Relaxed crystal structures

Ag24ReP23S24 (Cm), relaxed in r2SCAN:
{"group": "Cm", "cell": {"a": 11.742, "b": 21.385, "c": 13.345, "beta": 116.06}, "sites": [["Ag", "2a", 0, 0, 0], ["Ag", "2a", 0.0804, 0, 0.4939], ["Ag", "2a", 0.4947, 0, 0.9878], ["Ag", "2a", 0.5815, 0, 0.4831], ["Ag", "4b", 0.0802, 0.1662, 0.4859], ["Ag", "4b", 0.0798, 0.3341, 0.4877], ["Ag", "4b", 0.1364, 0.0814, 0.7791], ["Ag", "4b", 0.1364, 0.2504, 0.7798], ["Ag", "4b", 0.1382, 0.4202, 0.7788], ["Ag", "4b", 0.2245, 0.0856, 0.2775], ["Ag", "4b", 0.2245, 0.4107, 0.2792], ["Ag", "4b", 0.2276, 0.2496, 0.2804], ["Ag", "4b", 0.4865, 0.1672, 0.9829], ["Ag", "4b", 0.4888, 0.3324, 0.9842], ["Re", "2a", 0.9105, 0, 0.1492], ["P", "2a", 0.2971, 0, 0.6335], ["P", "2a", 0.4225, 0, 0.1311], ["P", "2a", 0.7944, 0, 0.6329], ["P", "4b", 0.2928, 0.4094, 0.1336], ["P", "4b", 0.2949, 0.1664, 0.6308], ["P", "4b", 0.2947, 0.3334, 0.6314], ["P", "4b", 0.2961, 0.2472, 0.1344], ["P", "4b", 0.2971, 0.0827, 0.1335], ["P", "4b", 0.4191, 0.3291, 0.1297], ["P", "4b", 0.42, 0.1653, 0.1303], ["P", "4b", 0.4221, 0.25, 0.6345], ["P", "4b", 0.4218, 0.417, 0.6338], ["P", "4b", 0.4234, 0.0831, 0.6339], ["S", "2a", 0.0819, 0, 0.3024], ["S", "2a", 0.3077, 0, 0.7925], ["S", "2a", 0.5748, 0, 0.2884], ["S", "2a", 0.812, 0, 0.7946], ["S", "4b", 0.0667, 0.3316, 0.2904], ["S", "4b", 0.0683, 0.1672, 0.2892], ["S", "4b", 0.1445, 0.4154, 0.973], ["S", "4b", 0.1473, 0.0837, 0.9754], ["S", "4b", 0.1465, 0.2505, 0.9758], ["S", "4b", 0.3009, 0.1664, 0.7883], ["S", "4b", 0.3021, 0.3338, 0.7893], ["S", "4b", 0.4118, 0.4168, 0.4747], ["S", "4b", 0.4126, 0.0828, 0.4745], ["S", "4b", 0.414, 0.2502, 0.4761]]}

Ag24NiP23S24 (Cm), relaxed in r2SCAN:
{"group": "Cm", "cell": {"a": 11.739, "b": 21.257, "c": 13.237, "beta": 115.61}, "sites": [["Ag", "2a", 0, 0, 0], ["Ag", "2a", 0.0671, 0, 0.4086], ["Ag", "2a", 0.4727, 0, 0.927], ["Ag", "2a", 0.5733, 0, 0.4373], ["Ag", "4b", 0.066, 0.1646, 0.4337], ["Ag", "4b", 0.0672, 0.3312, 0.4249], ["Ag", "4b", 0.1192, 0.083, 0.7324], ["Ag", "4b", 0.1194, 0.2504, 0.7171], ["Ag", "4b", 0.1237, 0.4262, 0.7232], ["Ag", "4b", 0.2097, 0.2449, 0.2224], ["Ag", "4b", 0.2165, 0.4198, 0.2223], ["Ag", "4b", 0.2181, 0.0968, 0.2309], ["Ag", "4b", 0.4698, 0.3311, 0.9239], ["Ag", "4b", 0.4735, 0.1744, 0.9227], ["Ni", "2a", 0.8873, 0, 0.1412], ["P", "2a", 0.2761, 0, 0.5716], ["P", "2a", 0.4065, 0, 0.0772], ["P", "2a", 0.7847, 0, 0.5849], ["P", "4b", 0.2773, 0.4169, 0.0703], ["P", "4b", 0.2792, 0.3335, 0.5731], ["P", "4b", 0.2805, 0.1657, 0.5746], ["P", "4b", 0.2814, 0.2491, 0.0769], ["P", "4b", 0.2838, 0.0853, 0.0812], ["P", "4b", 0.3982, 0.3338, 0.0694], ["P", "4b", 0.4059, 0.2497, 0.5762], ["P", "4b", 0.4084, 0.0822, 0.5789], ["P", "4b", 0.4075, 0.1672, 0.0713], ["P", "4b", 0.4091, 0.4167, 0.5798], ["S", "2a", 0.0838, 0, 0.2235], ["S", "2a", 0.2829, 0, 0.7309], ["S", "2a", 0.5553, 0, 0.2359], ["S", "2a", 0.8104, 0, 0.7502], ["S", "4b", 0.0433, 0.1678, 0.2309], ["S", "4b", 0.0592, 0.3344, 0.2284], ["S", "4b", 0.1237, 0.4138, 0.9158], ["S", "4b", 0.1261, 0.0802, 0.9285], ["S", "4b", 0.1351, 0.2467, 0.9166], ["S", "4b", 0.2823, 0.335, 0.7306], ["S", "4b", 0.2856, 0.1663, 0.7329], ["S", "4b", 0.3974, 0.2505, 0.4164], ["S", "4b", 0.4002, 0.4185, 0.4201], ["S", "4b", 0.4051, 0.0839, 0.4214]]}

Ag24ReP23S24 (P1), relaxed in r2SCANh:
{"group": "P1", "cell": {"a": 12.164, "b": 13.37, "c": 11.664, "alpha": 115.94, "beta": 61.06, "gamma": 101.94}, "sites": [["Ag", "1a", 0.0833, 0.1468, 0.9861], ["Ag", "1a", 0.2033, 0.9045, 0.886], ["Ag", "1a", 0.2219, 0.393, 0.7955], ["Ag", "1a", 0.0687, 0.6798, 0.1027], ["Ag", "1a", 0.039, 0.1712, 0.5405], ["Ag", "1a", 0.1854, 0.9207, 0.4373], ["Ag", "1a", 0.2198, 0.3866, 0.2872], ["Ag", "1a", 0.0759, 0.6509, 0.5702], ["Ag", "1a", 0.4207, 0.1848, 0.8489], ["Ag", "1a", 0.5552, 0.8782, 0.7037], ["Ag", "1a", 0.5652, 0.3836, 0.6157], ["Ag", "1a", 0.3849, 0.6908, 0.9557], ["Ag", "1a", 0.4179, 0.189, 0.3324], ["Ag", "1a", 0.5512, 0.8765, 0.2173], ["Ag", "1a", 0.5649, 0.3821, 0.1142], ["Ag", "1a", 0.3851, 0.6867, 0.4472], ["Ag", "1a", 0.7184, 0.1714, 0.6801], ["Ag", "1a", 0.8521, 0.8639, 0.5366], ["Ag", "1a", 0.9075, 0.3757, 0.4399], ["Ag", "1a", 0.7307, 0.6707, 0.767], ["Ag", "1a", 0.74, 0.1671, 0.1643], ["Ag", "1a", 0.9065, 0.8858, 0.0261], ["Ag", "1a", 0.9011, 0.3815, 0.9511], ["Ag", "1a", 0.7423, 0.6616, 0.2508], ["Re", "1a", 0.0568, -0.0012, 0.7531], ["P", "1a", 0.2249, 1.0329, 0.1001], ["P", "1a", 0.2303, 0.5367, 0.7203], ["P", "1a", 0.0638, 0.5279, 0.1673], ["P", "1a", 0.0529, 0.0332, 0.3103], ["P", "1a", 0.232, 1.0716, 0.6257], ["P", "1a", 0.2298, 0.5323, 0.2128], ["P", "1a", 0.0645, 0.5223, 0.6677], ["P", "1a", 0.4072, 0.0443, 0.6328], ["P", "1a", 0.5543, 1.017, 0.9266], ["P", "1a", 0.562, 0.5298, 0.549], ["P", "1a", 0.3967, 0.533, 1.0044], ["P", "1a", 0.3883, 0.0336, 0.143], ["P", "1a", 0.5668, 1.0322, 0.4166], ["P", "1a", 0.5622, 0.5257, 0.044], ["P", "1a", 0.3959, 0.5385, 0.5105], ["P", "1a", 0.7293, 0.0271, 0.4569], ["P", "1a", 0.8675, 0.9989, 0.7477], ["P", "1a", 0.8991, 0.5231, 0.3755], ["P", "1a", 0.7318, 0.5245, 0.834], ["P", "1a", 0.7169, 0.0151, 0.967], ["P", "1a", 0.899, 1.0265, 0.2504], ["P", "1a", 0.8983, 0.5232, 0.8757], ["P", "1a", 0.7319, 0.5257, 0.3368], ["S", "1a", 0.0653, 0.3659, 1.0264], ["S", "1a", 0.2293, 0.6987, 0.8623], ["S", "1a", 0.2476, 0.2092, 0.586], ["S", "1a", 0.0508, 0.8751, 0.3026], ["S", "1a", 0.0666, 0.3615, 0.5243], ["S", "1a", 0.231, 0.6943, 0.3533], ["S", "1a", 0.2395, 0.1884, 0.0964], ["S", "1a", 0.0591, 0.8433, 0.7652], ["S", "1a", 0.3977, 0.3751, 0.8557], ["S", "1a", 0.5615, 0.6863, 0.7004], ["S", "1a", 0.5737, 0.1897, 0.4235], ["S", "1a", 0.373, 0.8829, 0.1597], ["S", "1a", 0.3939, 0.3837, 0.3579], ["S", "1a", 0.5644, 0.6801, 0.197], ["S", "1a", 0.5847, 0.1777, 0.9285], ["S", "1a", 0.3849, 0.8874, 0.6334], ["S", "1a", 0.7348, 0.366, 0.6837], ["S", "1a", 0.8968, 0.6807, 0.5255], ["S", "1a", 0.9057, 0.1818, 0.2509], ["S", "1a", 0.7179, 0.8597, 0.9651], ["S", "1a", 0.7289, 0.3675, 0.1897], ["S", "1a", 0.9009, 0.6825, 0.0199], ["S", "1a", 0.9431, 0.1572, 0.7815], ["S", "1a", 0.709, 0.8648, 0.4397]]}

Ag24MnP24S23 (P1), relaxed in r2SCAN:
{"group": "P1", "cell": {"a": 12.118, "b": 13.22, "c": 11.789, "alpha": 114.85, "beta": 60.77, "gamma": 100.42}, "sites": [["Ag", "1a", 0.0833, 0.1468, 0.9861], ["Ag", "1a", 0.2686, 0.8535, 0.8438], ["Ag", "1a", 0.2631, 0.3518, 0.7625], ["Ag", "1a", 0.1015, 0.6523, 0.0759], ["Ag", "1a", 0.1079, 0.1451, 0.4687], ["Ag", "1a", 0.2535, 0.8627, 0.3531], ["Ag", "1a", 0.2772, 0.3477, 0.2489], ["Ag", "1a", 0.1184, 0.6565, 0.5773], ["Ag", "1a", 0.4248, 0.143, 0.8149], ["Ag", "1a", 0.603, 0.8542, 0.672], ["Ag", "1a", 0.6039, 0.3517, 0.5918], ["Ag", "1a", 0.4333, 0.6476, 0.9138], ["Ag", "1a", 0.4109, 0.1476, 0.3193], ["Ag", "1a", 0.5947, 0.8498, 0.1814], ["Ag", "1a", 0.6599, 0.3277, 0.0941], ["Ag", "1a", 0.4295, 0.6491, 0.4117], ["Ag", "1a", 0.7259, 0.1438, 0.6635], ["Ag", "1a", 0.9186, 0.8461, 0.5084], ["Ag", "1a", 0.941, 0.3539, 0.4212], ["Ag", "1a", 0.7519, 0.6464, 0.7537], ["Ag", "1a", 0.7153, 0.1542, 0.1538], ["Ag", "1a", 0.9213, 0.856, 0.0225], ["Ag", "1a", 0.9007, 0.3245, 0.8888], ["Ag", "1a", 0.7674, 0.6398, 0.2365], ["P", "1a", 0.0871, 0.0032, 0.7737], ["P", "1a", 0.2572, 1, 0.0576], ["P", "1a", 0.2728, 0.4974, 0.6842], ["P", "1a", 0.1015, 0.5165, 0.163], ["P", "1a", 0.0903, 0.0061, 0.2671], ["P", "1a", 0.2549, 1.0021, 0.5651], ["P", "1a", 0.2723, 0.5004, 0.1886], ["P", "1a", 0.109, 0.5047, 0.6419], ["P", "1a", 0.4229, 0.0022, 0.6038], ["P", "1a", 0.5883, 0.9964, 0.892], ["P", "1a", 0.6098, 0.5019, 0.5213], ["P", "1a", 0.4383, 0.5001, 0.9808], ["P", "1a", 0.422, 0, 0.1033], ["P", "1a", 0.5882, 1.002, 0.3917], ["P", "1a", 0.6078, 0.4861, 0.0185], ["P", "1a", 0.4426, 0.5038, 0.4777], ["P", "1a", 0.7518, 0.0057, 0.4378], ["P", "1a", 0.9224, 0.9892, 0.7218], ["P", "1a", 0.9374, 0.5151, 0.3747], ["P", "1a", 0.7671, 0.4987, 0.8128], ["P", "1a", 0.7523, -0.0035, 0.9355], ["P", "1a", 0.9193, 1.0089, 0.2291], ["P", "1a", 0.9394, 0.4957, 0.8461], ["P", "1a", 0.7794, 0.5128, 0.3275], ["Mn", "1a", -0.1405, 0.3328, 1.1397], ["S", "1a", 0.2673, 0.6553, 0.8332], ["S", "1a", 0.2528, 0.1638, 0.5792], ["S", "1a", 0.0913, 0.8479, 0.2623], ["S", "1a", 0.1113, 0.3474, 0.4928], ["S", "1a", 0.268, 0.6611, 0.3318], ["S", "1a", 0.251, 0.1604, 0.0694], ["S", "1a", 0.0953, 0.8475, 0.7719], ["S", "1a", 0.4279, 0.3448, 0.8347], ["S", "1a", 0.5939, 0.6605, 0.6751], ["S", "1a", 0.5824, 0.1634, 0.4052], ["S", "1a", 0.4249, 0.8426, 0.0999], ["S", "1a", 0.4528, 0.3485, 0.3201], ["S", "1a", 0.5991, 0.6469, 0.1656], ["S", "1a", 0.5802, 0.1599, 0.9166], ["S", "1a", 0.4309, 0.8431, 0.5923], ["S", "1a", 0.7731, 0.3412, 0.6614], ["S", "1a", 0.9364, 0.6681, 0.5273], ["S", "1a", 0.9112, 0.1693, 0.2403], ["S", "1a", 0.7606, 0.8392, 0.9295], ["S", "1a", 1.0823, 0.3588, 0.0206], ["S", "1a", 0.9333, 0.6523, -0.002], ["S", "1a", 0.922, 0.1368, 0.702], ["S", "1a", 0.7616, 0.8441, 0.4188]]}

Ag24FeP23S24 (Cm), relaxed in r2SCAN:
{"group": "Cm", "cell": {"a": 11.705, "b": 21.392, "c": 13.254, "beta": 115.52}, "sites": [["Ag", "2a", 0, 0, 0], ["Ag", "2a", 0.071, 0, 0.4245], ["Ag", "2a", 0.4786, 0, 0.9371], ["Ag", "2a", 0.5747, 0, 0.4424], ["Ag", "4b", 0.0685, 0.1649, 0.4411], ["Ag", "4b", 0.0698, 0.3324, 0.4329], ["Ag", "4b", 0.1219, 0.0813, 0.7398], ["Ag", "4b", 0.1228, 0.2507, 0.7248], ["Ag", "4b", 0.1278, 0.426, 0.7312], ["Ag", "4b", 0.2133, 0.2454, 0.2313], ["Ag", "4b", 0.2186, 0.4194, 0.2267], ["Ag", "4b", 0.22, 0.0951, 0.2382], ["Ag", "4b", 0.4733, 0.3288, 0.9304], ["Ag", "4b", 0.4743, 0.1736, 0.9298], ["Fe", "2a", 0.8875, 0, 0.1378], ["P", "2a", 0.2807, 0, 0.5822], ["P", "2a", 0.4095, 0, 0.0848], ["P", "2a", 0.7864, 0, 0.5903], ["P", "4b", 0.2795, 0.4091, 0.0755], ["P", "4b", 0.2823, 0.3336, 0.5807], ["P", "4b", 0.2833, 0.1656, 0.5823], ["P", "4b", 0.2846, 0.2463, 0.0854], ["P", "4b", 0.2867, 0.0842, 0.0892], ["P", "4b", 0.4035, 0.3287, 0.0774], ["P", "4b", 0.409, 0.2496, 0.5841], ["P", "4b", 0.4102, 0.1653, 0.0795], ["P", "4b", 0.4121, 0.0822, 0.5874], ["P", "4b", 0.4118, 0.4169, 0.5862], ["S", "2a", 0.0857, 0, 0.2388], ["S", "2a", 0.2893, 0, 0.7421], ["S", "2a", 0.5601, 0, 0.243], ["S", "2a", 0.8125, 0, 0.7553], ["S", "4b", 0.0475, 0.1678, 0.2388], ["S", "4b", 0.0618, 0.3344, 0.2367], ["S", "4b", 0.1245, 0.4132, 0.9214], ["S", "4b", 0.1289, 0.0809, 0.9362], ["S", "4b", 0.1391, 0.248, 0.9247], ["S", "4b", 0.2858, 0.3351, 0.7382], ["S", "4b", 0.2865, 0.1661, 0.7398], ["S", "4b", 0.4014, 0.2502, 0.4248], ["S", "4b", 0.4024, 0.4183, 0.4265], ["S", "4b", 0.4072, 0.0836, 0.4294]]}

Ag24CoP24S23 (P1), relaxed in r2SCAN:
{"group": "P1", "cell": {"a": 12.086, "b": 13.303, "c": 11.795, "alpha": 115.99, "beta": 60.76, "gamma": 101.77}, "sites": [["Ag", "1a", 0.0833, 0.1468, 0.9861], ["Ag", "1a", 0.2497, 0.8594, 0.8534], ["Ag", "1a", 0.2389, 0.3382, 0.7203], ["Ag", "1a", 0.0882, 0.6367, 0.0709], ["Ag", "1a", 0.0584, 0.1489, 0.498], ["Ag", "1a", 0.2445, 0.8486, 0.3449], ["Ag", "1a", 0.2613, 0.363, 0.2631], ["Ag", "1a", 0.0713, 0.6514, 0.5881], ["Ag", "1a", 0.4044, 0.1488, 0.8265], ["Ag", "1a", 0.5911, 0.8505, 0.6772], ["Ag", "1a", 0.564, 0.3581, 0.6105], ["Ag", "1a", 0.4178, 0.6504, 0.9132], ["Ag", "1a", 0.436, 0.1487, 0.3072], ["Ag", "1a", 0.5872, 0.8612, 0.1814], ["Ag", "1a", 0.5948, 0.3504, 0.0825], ["Ag", "1a", 0.435, 0.6552, 0.4087], ["Ag", "1a", 0.7601, 0.1497, 0.6493], ["Ag", "1a", 0.9263, 0.86, 0.5113], ["Ag", "1a", 0.9161, 0.355, 0.4281], ["Ag", "1a", 0.7646, 0.6451, 0.7374], ["Ag", "1a", 0.7414, 0.1522, 0.1557], ["Ag", "1a", 0.9145, 0.8502, 0.0153], ["Ag", "1a", 0.9806, 0.3556, 0.931], ["Ag", "1a", 0.7488, 0.6488, 0.2481], ["P", "1a", 0.0836, 0.0051, 0.7709], ["P", "1a", 0.2488, 1.0058, 0.0665], ["P", "1a", 0.2572, 0.5044, 0.681], ["P", "1a", 0.0961, 0.4962, 0.1422], ["P", "1a", 0.0804, 0.0039, 0.2735], ["P", "1a", 0.2504, 0.9954, 0.5568], ["P", "1a", 0.2535, 0.5108, 0.2024], ["P", "1a", 0.0847, 0.5051, 0.6485], ["P", "1a", 0.4155, 0.005, 0.607], ["P", "1a", 0.5846, 0.9998, 0.8912], ["P", "1a", 0.5882, 0.4986, 0.5207], ["P", "1a", 0.4173, 0.5118, 0.9935], ["P", "1a", 0.4192, 0.005, 0.1036], ["P", "1a", 0.5842, 1.0031, 0.3981], ["P", "1a", 0.59, 0.5003, 0.0203], ["P", "1a", 0.4278, 0.5077, 0.4761], ["P", "1a", 0.7517, 0.0043, 0.4393], ["P", "1a", 0.9167, 1.0054, 0.7303], ["P", "1a", 0.926, 0.4983, 0.3488], ["P", "1a", 0.7567, 0.5016, 0.814], ["P", "1a", 0.7497, 0.0039, 0.9386], ["P", "1a", 0.9163, 1.0009, 0.226], ["P", "1a", 0.9267, 0.4926, 0.8535], ["P", "1a", 0.7586, 0.5022, 0.3112], ["Co", "1a", 0.1737, 0.3404, 0.9671], ["S", "1a", 0.2533, 0.6603, 0.8357], ["S", "1a", 0.2499, 0.1463, 0.5463], ["S", "1a", 0.0856, 0.8425, 0.2548], ["S", "1a", 0.0869, 0.3461, 0.4976], ["S", "1a", 0.2544, 0.6665, 0.356], ["S", "1a", 0.2455, 0.1672, 0.0828], ["S", "1a", 0.0848, 0.848, 0.7663], ["S", "1a", 0.3889, 0.3513, 0.8566], ["S", "1a", 0.5893, 0.6562, 0.6711], ["S", "1a", 0.5839, 0.1643, 0.4129], ["S", "1a", 0.4184, 0.8472, 0.098], ["S", "1a", 0.4305, 0.3474, 0.3276], ["S", "1a", 0.5878, 0.6615, 0.1661], ["S", "1a", 0.5809, 0.1578, 0.8982], ["S", "1a", 0.4196, 0.8484, 0.6021], ["S", "1a", 0.7403, 0.3455, 0.6688], ["S", "1a", 0.9192, 0.6601, 0.4981], ["S", "1a", 0.9136, 0.1603, 0.2356], ["S", "1a", 0.7516, 0.8442, 0.927], ["S", "1a", 0.7725, 0.3467, 0.1485], ["S", "1a", 0.9185, 0.6531, 0.0044], ["S", "1a", 0.9129, 0.1692, 0.7556], ["S", "1a", 0.7549, 0.8454, 0.4284]]}

Ag24RuP23S24 (Cm), relaxed in r2SCAN:
{"group": "Cm", "cell": {"a": 11.774, "b": 21.23, "c": 13.344, "beta": 116.14}, "sites": [["Ag", "2a", 0, 0, 0], ["Ag", "2a", 0.0824, 0, 0.4942], ["Ag", "2a", 0.4981, 0, 0.9963], ["Ag", "2a", 0.5823, 0, 0.5187], ["Ag", "4b", 0.0861, 0.3333, 0.4915], ["Ag", "4b", 0.0897, 0.1661, 0.4961], ["Ag", "4b", 0.3499, 0.2499, 0.2002], ["Ag", "4b", 0.3532, 0.4091, 0.2006], ["Ag", "4b", 0.3563, 0.0761, 0.2058], ["Ag", "4b", 0.4418, 0.0815, 0.7034], ["Ag", "4b", 0.4416, 0.2518, 0.6994], ["Ag", "4b", 0.4446, 0.4121, 0.702], ["Ag", "4b", 0.4976, 0.3344, 0.9903], ["Ag", "4b", 0.4985, 0.1659, 0.9977], ["Ru", "2a", 0.6683, 0, 0.3564], ["P", "2a", 0.153, 0, 0.3498], ["P", "2a", 0.2834, 0, 0.8494], ["P", "2a", 0.7867, 0, 0.8506], ["P", "4b", 0.1561, 0.1669, 0.3483], ["P", "4b", 0.1557, 0.2499, 0.8459], ["P", "4b", 0.1573, 0.0836, 0.8479], ["P", "4b", 0.1567, 0.4172, 0.8464], ["P", "4b", 0.1588, 0.334, 0.349], ["P", "4b", 0.2775, 0.0829, 0.3453], ["P", "4b", 0.2802, 0.2498, 0.3451], ["P", "4b", 0.281, 0.4173, 0.3427], ["P", "4b", 0.2824, 0.3334, 0.8481], ["P", "4b", 0.2851, 0.1669, 0.8502], ["S", "2a", 0.002, 0, 0.1924], ["S", "2a", 0.2714, 0, 0.6898], ["S", "2a", 0.512, 0, 0.1919], ["S", "2a", 0.7846, 0, 0.6943], ["S", "4b", 0.0047, 0.3355, 0.1912], ["S", "4b", 0.0103, 0.1696, 0.1877], ["S", "4b", 0.1638, 0.2503, 0.0041], ["S", "4b", 0.1662, 0.4171, 0.0051], ["S", "4b", 0.1677, 0.0832, 0.007], ["S", "4b", 0.2704, 0.3333, 0.6884], ["S", "4b", 0.2766, 0.1668, 0.6916], ["S", "4b", 0.4257, 0.0861, 0.5045], ["S", "4b", 0.4286, 0.4159, 0.5044], ["S", "4b", 0.4307, 0.251, 0.5032]]}

Ag24CuP23S24 (Cm), relaxed in r2SCAN:
{"group": "Cm", "cell": {"a": 11.803, "b": 21.235, "c": 13.247, "beta": 115.72}, "sites": [["Ag", "2a", 0, 0, 0], ["Ag", "2a", 0.0426, 0, 0.4072], ["Ag", "2a", 0.4459, 0, 0.9202], ["Ag", "2a", 0.5448, 0, 0.4256], ["Ag", "4b", 0.0391, 0.1649, 0.4259], ["Ag", "4b", 0.0394, 0.3311, 0.4226], ["Ag", "4b", 0.0912, 0.0816, 0.7212], ["Ag", "4b", 0.0922, 0.2518, 0.7099], ["Ag", "4b", 0.0983, 0.4267, 0.7174], ["Ag", "4b", 0.1807, 0.2443, 0.2147], ["Ag", "4b", 0.1843, 0.4119, 0.2173], ["Ag", "4b", 0.1904, 0.0966, 0.2229], ["Ag", "4b", 0.4433, 0.1737, 0.9149], ["Ag", "4b", 0.4429, 0.331, 0.9175], ["Cu", "2a", 0.8641, 0, 0.115], ["P", "2a", 0.2513, 0, 0.5659], ["P", "2a", 0.3811, 0, 0.0702], ["P", "2a", 0.7558, 0, 0.5743], ["P", "4b", 0.2442, 0.4143, 0.0649], ["P", "4b", 0.2523, 0.2492, 0.069], ["P", "4b", 0.2534, 0.1657, 0.567], ["P", "4b", 0.2527, 0.3335, 0.5659], ["P", "4b", 0.2589, 0.0858, 0.0745], ["P", "4b", 0.3684, 0.3343, 0.0611], ["P", "4b", 0.3794, 0.1681, 0.0645], ["P", "4b", 0.3786, 0.2496, 0.5692], ["P", "4b", 0.3811, 0.4171, 0.57], ["P", "4b", 0.3826, 0.0823, 0.573], ["S", "2a", 0.0593, 0, 0.2203], ["S", "2a", 0.258, 0, 0.7252], ["S", "2a", 0.5322, 0, 0.2271], ["S", "2a", 0.7835, 0, 0.7396], ["S", "4b", 0.0145, 0.1663, 0.2222], ["S", "4b", 0.0264, 0.331, 0.2238], ["S", "4b", 0.0928, 0.4135, 0.9078], ["S", "4b", 0.1031, 0.0823, 0.9199], ["S", "4b", 0.1058, 0.2477, 0.909], ["S", "4b", 0.256, 0.1667, 0.7244], ["S", "4b", 0.2566, 0.3354, 0.7236], ["S", "4b", 0.3692, 0.251, 0.4092], ["S", "4b", 0.3727, 0.4185, 0.4105], ["S", "4b", 0.3781, 0.0837, 0.415]]}
